Relaxed structures from a DFT study of these cases:
- an O vacancy with added NH near the interface of amorphous HfO2 on amorphous InGa3Zn2O8
- an O vacancy near the interface of amorphous HfO2 on amorphous InGa3Zn2O8

They can include metastable forms and reference structures, such as a clean host or a free molecule. Learned potentials proposed many of the starting structures, and made any amorphous part.

A periodic cell (Ga30HHf40In10NO159Zn20, charge +2), relaxed in r2SCAN:
261
Lattice="11 0 0 0 11 0 0 0 25.96" pbc="T T T"
O 6.311 8.384 0.006
Ga 0.87 4.854 0.209
O 0.626 1.333 0.37
Ga 1.82 9.361 0.546
O 4.519 5.742 0.727
O 4.282 10.989 0.658
O 0.582 8.021 0.793
O 3.46 8.461 0.912
Zn 4.763 1.891 0.988
O 10.269 5.834 0.956
In 9.732 2.44 1.089
O 7.686 9.966 1.338
Zn 7.272 0.856 1.731
O 1.834 5.507 1.698
O 7.186 5.875 1.713
Zn 7.089 7.974 1.796
In 9.779 9.835 1.838
O 1.023 10.361 1.928
Ga 1.397 1.294 2.124
O 6.216 2.619 2.138
Zn 5.717 4.579 2.082
Ga 4.501 9.77 2.093
O 3.152 2.025 2.175
Ga 0.505 6.781 2.277
O 9.062 7.797 2.324
O 0.59 3.035 2.38
O 9.328 0.872 2.48
Ga 8.902 5.603 2.523
In 3.463 6.77 2.462
O 8.896 3.721 2.551
Zn 2.634 3.838 2.703
O 5.232 8.073 2.86
O 5.766 0.052 2.998
O 1.698 7.86 3.176
O 4.246 4.899 3.376
O 3.334 10.16 3.47
Zn 7.556 2.86 3.613
O 10.589 5.797 3.568
Zn 4.046 1.001 3.689
Ga 1.493 9.67 3.729
Ga 0.172 4.07 3.886
O 10.315 9.649 4.002
O 1.169 0.754 4.061
O 8.169 6.059 4.278
In 10.082 0.803 4.509
In 9.08 7.945 4.483
Ga 6.745 10.63 4.476
O 1.904 4.263 4.577
Ga 5.464 7.861 4.707
O 7.111 8.866 4.693
O 3.472 6.896 4.872
O 8.02 0.949 4.955
O 10.244 2.959 5.028
O 6.622 3.543 5.096
Ga 3.476 5.046 5.159
O 3.69 1.942 5.265
Ga 7.218 5.183 5.531
O 1.641 9.366 5.609
O 5.877 6.406 5.716
O 5.884 0.196 6.008
In 1.913 1.211 6.013
Zn 5.081 2.871 6.126
Ga 2.77 8.047 6.096
O 4.587 8.674 6.357
O 9.753 7.896 6.456
O 10.813 0.329 6.577
Zn 0.011 9.333 6.671
Ga 7.454 1.073 6.777
Ga 10.469 3.375 6.795
O 4.083 4.489 6.838
Ga 4.752 10.35 7.143
O 1.085 2.643 7.311
O 10.517 5.13 7.271
O 7.918 5.191 7.268
O 3.063 0.039 7.436
Zn 5.677 7.218 7.41
O 6.297 2.302 7.563
O 9.106 2.3 7.572
Ga 9.112 6.61 7.603
O 2.063 7.453 7.695
O 8.315 10.741 7.827
Zn 0.95 5.915 8.131
Ga 9.926 0.628 8.232
O 7.41 7.621 8.246
In 7.699 3.581 8.621
Ga 4.22 4.641 8.733
O 0.403 9.836 8.686
O 5.777 10.37 8.671
O 4.568 6.619 8.888
Ga 7.465 9.383 8.881
Ga 2.211 10.339 8.914
Zn 1.782 2.601 9.025
Zn 5.435 1.507 9.16
O 3.763 2.88 9.248
O 10.217 6.893 9.184
Ga 2.878 7.394 9.426
O 2.372 5.447 9.501
O 6.016 4.553 9.625
O 3.482 9.179 9.584
O 1.973 0.781 10.009
O 7.199 1.953 9.999
Ga 10.744 8.652 10
O 9.89 1.015 10.092
O 8.96 9.271 10.149
In 6.311 6.591 10.217
O 8.864 4.133 10.393
O 6.447 8.781 10.523
Ga 9.576 5.836 10.619
O 1.391 7.825 10.597
O 0.965 3.17 10.695
Ga 4.903 9.885 10.662
O 4.881 0.723 10.834
Ga 8.243 0.834 11.015
Zn 0.51 0.372 11.143
Ga 1.715 4.831 11.175
O 8.151 6.765 11.209
In 3.328 1.979 11.273
Zn 6.971 3.353 11.392
O 0.036 5.497 11.665
Ga 7.984 8.687 11.712
In 10.115 2.961 11.776
O 0.092 9.569 11.833
O 3.228 3.992 11.883
O 5.008 6.661 11.864
O 7.819 10.566 12.266
O 4.572 9.408 12.403
O 8.13 2.067 12.486
Ga 4.514 5.077 12.533
Ga 1.176 8.083 12.493
O 10.86 1.175 12.782
O 6.006 4.038 12.819
O 2.692 0.919 12.932
O 2.149 6.372 12.887
Zn 5.676 8.033 13.189
O 7.588 8.124 13.415
Zn 10.179 10.303 13.391
O 10.579 7.541 13.459
O 0.831 3.588 13.646
Zn 3.459 10.218 13.619
N 10.304 3.814 13.72
Hf 0.299 5.67 13.834
H 7.762 4.956 13.862
Hf 7.353 0.747 14.092
O 2.11 8.654 14.083
Hf 1.348 1.633 14.212
O 4.316 5.226 14.425
Zn 8.916 7.433 14.644
O 5.582 1.977 14.701
Hf 3.189 6.942 14.742
O 7.67 4.744 14.802
O 8.847 10.565 14.77
Hf 5.769 3.933 14.942
O 4.934 7.934 14.988
O 0.471 10.857 15.068
O 8.357 2.034 15.343
O 6.061 10.596 15.274
O 1.669 5.694 15.38
O 2.822 2.318 15.518
O 10.074 5.856 15.514
O 3.218 10.57 15.508
O 0.103 2.248 15.803
Hf 9.444 3.845 15.802
Hf 9.801 0.763 16.156
Hf 4.551 0.917 16.168
Hf 1.532 9.471 16.176
O 7.887 7.712 16.281
Hf 6.151 8.858 16.451
O 2.655 7.707 16.62
O 10.922 8.107 16.68
O 5.677 4.096 16.928
O 0.029 4.172 17.128
Hf 0.712 6.251 17.1
Hf 1.806 3.015 17.178
O 8.431 4.444 17.453
O 5.956 1.264 17.598
O 5.438 7.25 17.618
O 10.13 10.39 17.576
Hf 9.12 8.506 17.807
O 4.897 9.806 17.842
O 9.452 1.907 17.892
O 3.524 1.971 17.903
Hf 6.853 5.748 17.928
O 7.493 9.747 17.863
O 2.143 10.132 17.89
O 2.224 4.867 18.03
O 1.032 1.766 18.531
Hf 3.644 8.146 18.467
Hf 5.311 2.909 18.776
O 8.198 6.943 18.814
Hf 10.001 3.727 18.92
O 10.71 5.827 18.892
O 1.626 7.555 18.978
Hf 6.418 0.001 19.23
Hf 2.677 0.541 19.342
Hf 10.079 0.5 19.288
O 6.015 4.86 19.429
O 10.132 8.466 19.577
O 3.802 6.536 19.729
O 6.918 2.161 19.788
Hf 1.774 5.671 19.933
O 4.643 0.959 19.974
O 8.722 4.59 20.147
O 3.249 9.479 20.092
O 8.367 10.853 20.124
O 0.775 10.837 20.198
O 0.674 3.944 20.271
O 4.234 3.459 20.43
O 9.828 2.168 20.484
Hf 9.468 6.529 20.488
Hf 0.948 8.817 20.553
O 6.148 9.77 20.917
O 2.361 1.683 21.111
Hf 4.719 5.347 21.217
Hf 7.63 3.27 21.336
O 0.416 6.819 21.278
O 8.09 7.721 21.37
Hf 0.551 2.352 21.556
O 2.631 5.568 21.757
Hf 8.108 9.664 21.834
Hf 4.374 9.064 21.877
O 10.287 9.515 21.941
Hf 4.219 2.039 22.009
O 6.631 4.911 21.986
O 5.309 7.199 22.031
O 2.297 8.442 22.146
O 9.135 5.654 22.414
O 6.24 2.15 22.497
O 4.219 10.985 22.509
O 4.247 3.99 22.909
O 8.704 2.831 22.983
Hf 7.238 6.685 22.952
O 0.479 3.524 23.133
Hf 1.633 6.768 23.099
O 0.431 0.966 23.218
O 7.216 8.72 23.51
O 8.683 10.781 23.508
Hf 10.68 10.177 23.765
Hf 9.633 4.425 23.928
O 3.167 1.733 24.012
O 0.311 8.211 23.955
O 4.289 8.941 24.014
Hf 7.105 2.199 24.427
O 3.12 6.375 24.398
O 0.32 5.804 24.529
O 5.81 5.972 24.469
Hf 3.921 10.88 24.556
O 6.064 0.316 24.678
Hf 1.269 2.201 24.669
O 8.525 6.495 24.69
Hf 4.145 4.491 24.808
O 1.912 10.297 24.94
O 8.028 3.911 25.12
Hf 7.498 9.978 25.17
O 5.417 3.001 25.403
Hf 10.196 7.374 25.41
Hf 4.647 7.471 25.361
O 10.679 3.502 25.531
O 2.333 3.835 25.484
O 9.609 9.419 25.527
Zn 7.199 5.49 25.819
O 8.201 1.256 25.891

A periodic cell (Ga30HHf40In10NO159Zn20, charge +2), relaxed in r2SCAN:
261
Lattice="11 0 0 0 11 0 0 0 25.96" pbc="T T T"
Ga 0.883 4.855 0.195
O 0.63 1.332 0.375
Ga 1.823 9.367 0.546
O 4.53 5.743 0.722
O 4.296 10.99 0.659
O 0.544 8.065 0.821
O 3.46 8.461 0.903
Zn 4.776 1.89 0.981
O 10.284 5.844 0.951
In 9.743 2.438 1.081
O 7.705 9.964 1.321
Zn 7.287 0.851 1.714
O 1.839 5.514 1.686
O 7.191 5.866 1.704
Zn 7.095 7.972 1.772
In 9.795 9.819 1.824
O 1.045 10.371 1.94
Ga 1.407 1.295 2.122
O 6.233 2.618 2.131
Zn 5.72 4.573 2.059
Ga 4.508 9.772 2.087
O 3.164 2.021 2.174
Ga 0.515 6.785 2.273
O 9.048 7.79 2.331
O 0.603 3.035 2.38
In 3.474 6.767 2.44
O 9.344 0.864 2.471
Ga 8.911 5.615 2.51
O 8.924 3.728 2.553
Zn 2.626 3.836 2.687
O 5.242 8.074 2.842
O 5.776 0.054 2.985
O 1.717 7.861 3.166
O 4.245 4.886 3.358
O 3.355 10.155 3.483
Zn 7.566 2.87 3.598
O 10.598 5.805 3.567
Zn 4.054 1.003 3.69
Ga 1.513 9.67 3.727
Ga 0.159 4.069 3.875
O 10.308 9.64 4.002
O 1.177 0.759 4.072
O 8.181 6.052 4.274
In 10.087 0.791 4.496
In 9.066 7.945 4.484
Ga 6.749 10.634 4.464
O 1.893 4.25 4.578
Ga 5.458 7.868 4.686
O 7.104 8.871 4.704
O 8.027 0.945 4.946
O 3.48 6.885 4.851
O 10.237 2.956 5.025
O 6.635 3.532 5.098
Ga 3.471 5.036 5.129
O 3.694 1.962 5.259
Ga 7.217 5.182 5.517
O 1.618 9.335 5.596
O 5.89 6.418 5.699
O 5.877 0.214 5.989
In 1.903 1.283 6.008
Zn 5.082 2.891 6.122
Ga 2.753 8.025 6.068
O 4.562 8.683 6.323
O 9.712 7.899 6.479
O 10.819 0.332 6.58
Zn 10.998 9.323 6.652
Ga 7.45 1.089 6.756
Ga 10.417 3.369 6.792
O 4.079 4.516 6.815
Ga 4.722 10.37 7.1
O 7.938 5.169 7.244
O 1.052 2.69 7.325
O 10.51 5.125 7.294
O 3.029 0.043 7.396
Zn 5.626 7.232 7.374
O 6.288 2.297 7.565
O 9.069 2.278 7.564
Ga 9.119 6.579 7.606
O 2.022 7.414 7.657
O 8.291 10.735 7.806
Zn 1.018 5.808 8.079
Ga 9.915 0.6 8.219
O 7.367 7.579 8.27
In 7.676 3.592 8.623
O 5.737 10.293 8.629
Ga 4.217 4.677 8.712
O 0.354 9.796 8.676
Ga 7.427 9.376 8.808
O 4.507 6.666 8.852
Ga 2.158 10.364 8.871
Zn 1.738 2.667 9.041
Zn 5.377 1.627 9.157
O 3.731 2.93 9.191
O 10.113 6.87 9.255
Ga 2.811 7.404 9.398
O 6.011 4.64 9.543
O 2.349 5.462 9.529
O 3.386 9.184 9.588
O 1.888 0.805 9.94
Ga 10.698 8.635 10.012
O 9.864 0.976 10.07
O 7.082 2.131 10.098
In 6.273 6.654 10.134
O 8.904 9.236 10.13
O 9.006 3.999 10.325
O 6.435 8.792 10.49
Ga 9.646 5.698 10.609
O 1.315 7.766 10.594
Ga 4.857 9.911 10.577
O 4.746 0.726 10.687
O 1.176 3.164 10.844
Ga 8.246 1.074 10.994
Zn 0.488 0.361 11.127
In 3.257 2.033 11.237
Ga 1.854 4.919 11.3
O 8.037 6.27 11.316
Zn 7.237 3.611 11.502
Ga 7.878 9.111 11.671
O 3.426 4.041 11.832
O 10.995 5.277 11.763
O 5.059 6.674 11.84
O 0.022 9.555 11.809
In 10.329 3.004 11.987
H 7.961 6.827 12.168
O 7.583 10.831 12.198
O 4.665 9.445 12.348
O 8.336 2.197 12.514
Ga 4.702 5.069 12.547
Ga 1.141 8.057 12.473
O 0.077 1.177 12.827
O 2.11 6.295 12.812
O 2.867 0.941 12.918
O 6.205 4.116 12.971
Zn 5.709 8.036 13.129
O 7.704 7.994 13.087
O 10.602 7.445 13.403
Zn 10.263 10.377 13.411
Zn 3.543 10.206 13.588
O 0.979 3.509 13.924
Hf 0.329 5.579 13.915
N 10.464 3.666 14.034
O 2.166 8.655 13.962
Hf 7.341 0.92 14.109
Hf 1.598 1.461 14.355
O 4.315 5.322 14.393
Zn 9.024 7.575 14.571
Hf 3.216 7.016 14.704
O 8.824 10.703 14.678
O 5.68 2.064 14.762
O 4.974 8.016 14.908
O 0.411 10.694 14.985
Hf 5.715 4.054 15.068
O 6.04 10.652 15.227
O 8.4 2.164 15.37
O 1.69 5.817 15.391
O 3.033 10.818 15.396
O 3.05 2.478 15.528
O 7.357 5.056 15.528
O 10.014 5.95 15.504
Hf 9.155 4.089 15.835
Hf 9.85 0.827 16.14
O 0.526 1.879 16.069
O 7.986 8.028 16.08
Hf 4.567 0.995 16.162
Hf 1.497 9.476 16.222
Hf 6.151 8.921 16.423
O 2.768 7.835 16.565
O 10.963 8.095 16.708
O 10.984 4.122 16.998
O 5.425 4.003 17.052
Hf 0.671 6.2 17.12
Hf 1.855 2.998 17.192
O 5.508 7.231 17.538
O 10.09 10.391 17.517
O 5.953 1.246 17.618
O 8.482 4.296 17.699
Hf 6.844 5.633 17.816
Hf 9.1 8.519 17.777
O 4.83 9.801 17.757
O 9.502 1.849 17.9
O 3.494 1.891 17.927
O 7.437 9.71 17.936
O 2.05 10.229 17.887
O 2.177 4.883 18.008
Hf 3.702 8.108 18.44
O 1.035 1.907 18.72
O 8.238 6.863 18.654
Hf 5.291 2.874 18.826
Hf 10.102 3.654 18.919
O 10.743 5.767 18.896
O 1.669 7.536 18.941
Hf 6.445 0.019 19.264
Hf 10.104 0.463 19.282
Hf 2.678 0.548 19.376
O 6.092 4.798 19.427
O 10.147 8.446 19.541
O 3.859 6.486 19.677
O 6.939 2.117 19.8
Hf 1.807 5.659 19.942
O 4.652 0.961 20.003
O 3.28 9.454 20.053
O 8.391 10.839 20.126
O 8.857 4.536 20.233
O 0.79 10.81 20.214
O 4.196 3.469 20.439
O 0.723 3.975 20.369
O 9.852 2.119 20.49
Hf 9.477 6.502 20.459
Hf 0.967 8.79 20.518
O 6.158 9.77 20.917
O 2.387 1.636 21.17
Hf 4.764 5.345 21.202
Hf 7.659 3.262 21.308
O 0.433 6.811 21.252
O 8.067 7.693 21.3
Hf 0.577 2.331 21.545
O 2.686 5.616 21.755
Hf 8.127 9.635 21.814
Hf 4.385 9.062 21.865
O 10.287 9.474 21.929
Hf 4.235 2.038 22.03
O 6.668 4.909 21.98
O 5.319 7.201 22.016
O 2.305 8.453 22.123
O 9.169 5.718 22.448
O 6.256 2.151 22.501
O 4.241 10.978 22.516
O 4.27 3.996 22.908
Hf 7.263 6.684 22.945
O 8.725 2.832 22.965
O 0.495 3.499 23.143
Hf 1.653 6.78 23.09
O 0.444 0.952 23.225
O 7.234 8.712 23.487
O 8.691 10.773 23.484
Hf 10.682 10.169 23.743
Hf 9.666 4.41 23.9
O 3.192 1.732 24.025
O 0.347 8.217 23.961
O 4.294 8.932 24.003
Hf 7.121 2.208 24.416
O 3.12 6.373 24.405
O 0.336 5.805 24.519
O 5.817 5.975 24.458
Hf 3.938 10.871 24.556
O 6.081 0.318 24.681
Hf 1.284 2.189 24.67
O 8.514 6.543 24.714
Hf 4.156 4.49 24.803
O 1.933 10.307 24.948
O 8.05 3.925 25.092
Hf 7.514 9.974 25.151
Hf 4.657 7.469 25.349
O 5.438 3.01 25.406
Hf 10.209 7.371 25.396
O 10.692 3.506 25.531
O 2.347 3.829 25.486
O 9.617 9.422 25.504
Zn 7.213 5.491 25.806
O 8.22 1.267 25.882
O 6.311 8.396 25.953

A periodic cell (Ga30HHf40In10NO159Zn20, charge +2), relaxed in r2SCAN:
261
Lattice="11 0 0 0 11 0 0 0 25.96" pbc="T T T"
Ga 0.897 4.811 0.24
O 0.662 1.305 0.367
Ga 1.859 9.318 0.562
O 4.571 5.7 0.729
O 4.32 10.974 0.661
O 0.624 7.979 0.799
O 3.513 8.436 0.912
Zn 4.806 1.87 1.009
O 10.302 5.793 0.975
In 9.754 2.431 1.089
O 7.707 9.958 1.327
Zn 7.303 0.849 1.715
O 1.877 5.493 1.707
O 7.221 5.853 1.712
Zn 7.126 7.957 1.796
In 9.807 9.829 1.829
O 1.06 10.341 1.924
Ga 1.43 1.286 2.116
O 6.26 2.608 2.148
Zn 5.766 4.562 2.123
Ga 4.537 9.765 2.101
O 3.187 2.015 2.178
Ga 0.546 6.764 2.29
O 9.095 7.789 2.303
O 0.623 3.038 2.356
O 9.357 0.862 2.466
Ga 8.932 5.587 2.534
In 3.5 6.766 2.469
O 8.922 3.705 2.561
Zn 2.685 3.826 2.719
O 5.27 8.072 2.856
O 5.788 0.055 2.986
O 1.736 7.859 3.169
O 4.279 4.914 3.389
O 3.366 10.154 3.477
Zn 7.595 2.835 3.646
O 10.616 5.794 3.576
Zn 4.074 0.995 3.71
Ga 1.521 9.668 3.726
Ga 0.205 4.065 3.871
O 1.189 0.762 4.041
O 10.326 9.656 3.985
O 8.189 6.075 4.269
In 10.101 0.808 4.496
In 9.094 7.961 4.471
Ga 6.774 10.661 4.467
O 1.932 4.267 4.57
Ga 5.48 7.905 4.709
O 7.136 8.899 4.688
O 8.03 1.011 4.916
O 3.488 6.922 4.88
O 10.272 2.97 5.017
O 6.62 3.578 5.087
Ga 3.486 5.077 5.167
O 3.697 1.976 5.258
Ga 7.22 5.215 5.522
O 1.639 9.367 5.595
O 5.899 6.455 5.715
O 5.89 0.262 5.969
In 1.909 1.26 5.992
Zn 5.071 2.921 6.138
Ga 2.785 8.073 6.107
O 4.599 8.729 6.34
O 9.748 7.934 6.446
O 10.821 0.35 6.546
Ga 7.45 1.159 6.749
Zn 0.025 9.349 6.676
Ga 10.459 3.432 6.781
O 4.09 4.545 6.845
Ga 4.758 10.421 7.111
O 1.063 2.67 7.295
O 7.92 5.247 7.256
O 10.526 5.18 7.276
O 3.049 0.057 7.395
Zn 5.677 7.268 7.405
O 9.079 2.359 7.526
O 6.293 2.359 7.564
Ga 9.104 6.661 7.597
O 2.056 7.5 7.704
O 8.304 10.802 7.768
Ga 9.916 0.688 8.171
Zn 0.949 5.949 8.172
O 7.398 7.699 8.253
In 7.676 3.648 8.622
O 5.761 10.466 8.642
O 0.406 9.85 8.668
Ga 4.239 4.708 8.755
O 4.558 6.696 8.88
Ga 7.431 9.485 8.851
Ga 2.212 10.368 8.885
Zn 1.856 2.65 8.961
Zn 5.432 1.589 9.194
O 3.798 2.934 9.206
O 10.192 6.959 9.181
Ga 2.861 7.447 9.442
O 2.378 5.523 9.534
O 6.022 4.666 9.633
O 3.459 9.226 9.627
O 1.969 0.81 9.965
O 9.931 1.087 10
O 7.168 2.083 10.045
Ga 10.706 8.703 9.984
O 8.928 9.379 10.119
In 6.306 6.705 10.201
O 8.874 4.229 10.33
O 6.394 8.886 10.508
Ga 9.527 5.928 10.614
O 1.335 7.845 10.611
O 1.173 3.209 10.684
Ga 4.854 9.976 10.71
O 4.815 0.8 10.836
Ga 8.335 1.044 11.007
Zn 0.501 0.364 11.065
O 8.136 6.895 11.226
In 3.253 2.044 11.291
Ga 1.828 4.913 11.259
Zn 7.143 3.53 11.455
O 10.95 5.35 11.628
In 10.326 3.106 11.75
Ga 7.929 8.856 11.662
O 3.424 4.078 11.799
O 0.019 9.578 11.836
O 5.009 6.761 11.872
O 7.701 10.778 12.179
O 8.438 2.323 12.404
Ga 4.674 5.135 12.531
Ga 1.088 8.092 12.503
O 4.556 9.554 12.473
O 10.842 1.185 12.669
O 2.045 6.338 12.82
O 6.191 4.179 12.938
O 2.607 0.996 12.97
Zn 5.612 8.125 13.206
O 0.875 3.626 13.358
O 10.543 7.447 13.449
O 7.517 8.35 13.372
Zn 10.179 10.436 13.361
H 8.328 5.033 13.588
Zn 3.363 10.322 13.669
Hf 0.255 5.529 13.765
N 9.204 4.657 13.957
Hf 7.149 0.644 14.066
O 2.071 8.667 14.062
Hf 1.205 1.811 14.157
O 5.444 1.884 14.446
O 4.22 5.253 14.393
Zn 8.873 7.635 14.513
Hf 3.133 6.975 14.718
O 8.772 10.514 14.682
Hf 5.582 3.869 14.961
O 4.881 7.954 15
O 9.594 5.58 15.092
O 0.439 10.907 15.085
O 1.508 5.806 15.349
O 6.003 10.57 15.318
O 8.033 1.929 15.377
O 10.589 2.307 15.377
O 2.547 2.307 15.596
O 3.197 10.597 15.608
O 7.106 4.742 15.801
Hf 9.09 3.673 15.924
Hf 9.674 0.689 16.066
Hf 4.515 1.077 16.146
O 7.915 7.686 16.239
Hf 1.508 9.538 16.219
Hf 6.152 8.828 16.484
O 2.663 7.677 16.647
O 4.826 3.247 16.696
O 10.897 7.915 16.652
O 0.148 4.139 17.002
Hf 1.946 3.057 17.34
Hf 0.945 6.26 17.258
O 5.463 7.135 17.537
O 10.276 10.327 17.481
O 5.9 1.072 17.616
O 8.677 4.423 17.694
Hf 7.048 5.752 17.666
O 9.39 1.85 17.787
Hf 9.195 8.463 17.786
O 7.583 9.746 17.788
O 3.399 1.711 18.019
O 5.008 9.596 18.046
O 2.112 10.053 17.97
O 2.375 4.894 18.109
O 0.847 1.878 18.54
Hf 3.741 8.006 18.495
Hf 5.287 2.749 18.753
O 8.302 6.886 18.76
Hf 10.19 3.641 18.894
O 6.104 4.601 18.898
O 10.848 5.727 18.942
O 1.71 7.461 19.014
Hf 10.136 0.477 19.189
Hf 6.48 10.9 19.249
Hf 2.75 0.381 19.445
O 10.221 8.397 19.547
O 6.969 2.022 19.756
O 3.9 6.447 19.808
O 4.695 0.881 20.045
Hf 1.833 5.609 20.063
O 3.288 9.393 20.133
O 8.465 10.744 20.083
O 8.915 4.483 20.226
O 0.784 10.817 20.212
O 0.816 3.87 20.34
O 9.865 2.088 20.46
O 4.342 3.445 20.451
Hf 9.522 6.445 20.482
Hf 0.976 8.778 20.582
O 6.217 9.72 20.965
O 2.416 1.631 21.117
Hf 7.707 3.171 21.253
Hf 4.737 5.293 21.331
O 0.469 6.768 21.312
O 8.139 7.665 21.329
Hf 0.579 2.236 21.558
O 6.702 4.88 21.814
Hf 8.188 9.603 21.822
O 2.683 5.534 21.868
Hf 4.429 9.014 21.914
Hf 4.278 1.986 22.024
O 10.367 9.432 21.956
O 5.358 7.156 22.078
O 2.33 8.413 22.184
O 9.183 5.661 22.448
O 6.29 2.111 22.483
O 4.253 10.938 22.526
O 8.744 2.79 22.95
Hf 7.303 6.643 22.944
O 4.311 3.946 22.95
O 0.504 3.446 23.125
O 0.496 0.9 23.227
Hf 1.666 6.757 23.172
O 7.301 8.66 23.5
O 8.748 10.729 23.496
Hf 10.733 10.124 23.788
Hf 9.683 4.367 23.904
O 3.21 1.694 24.022
O 0.342 8.168 24
O 4.341 8.903 24.034
Hf 7.146 2.163 24.407
O 3.158 6.346 24.446
O 5.857 5.914 24.452
O 0.349 5.76 24.55
Hf 3.955 10.843 24.574
O 6.109 0.273 24.665
Hf 1.309 2.172 24.672
O 8.546 6.47 24.712
Hf 4.188 4.45 24.86
O 1.952 10.247 24.949
O 8.066 3.877 25.087
Hf 7.545 9.944 25.161
O 5.463 2.957 25.409
Hf 10.212 7.325 25.444
Hf 4.709 7.427 25.372
O 10.711 3.47 25.53
O 2.367 3.798 25.503
O 9.65 9.39 25.544
Zn 7.24 5.441 25.824
O 8.245 1.231 25.872
O 6.374 8.342 25.952
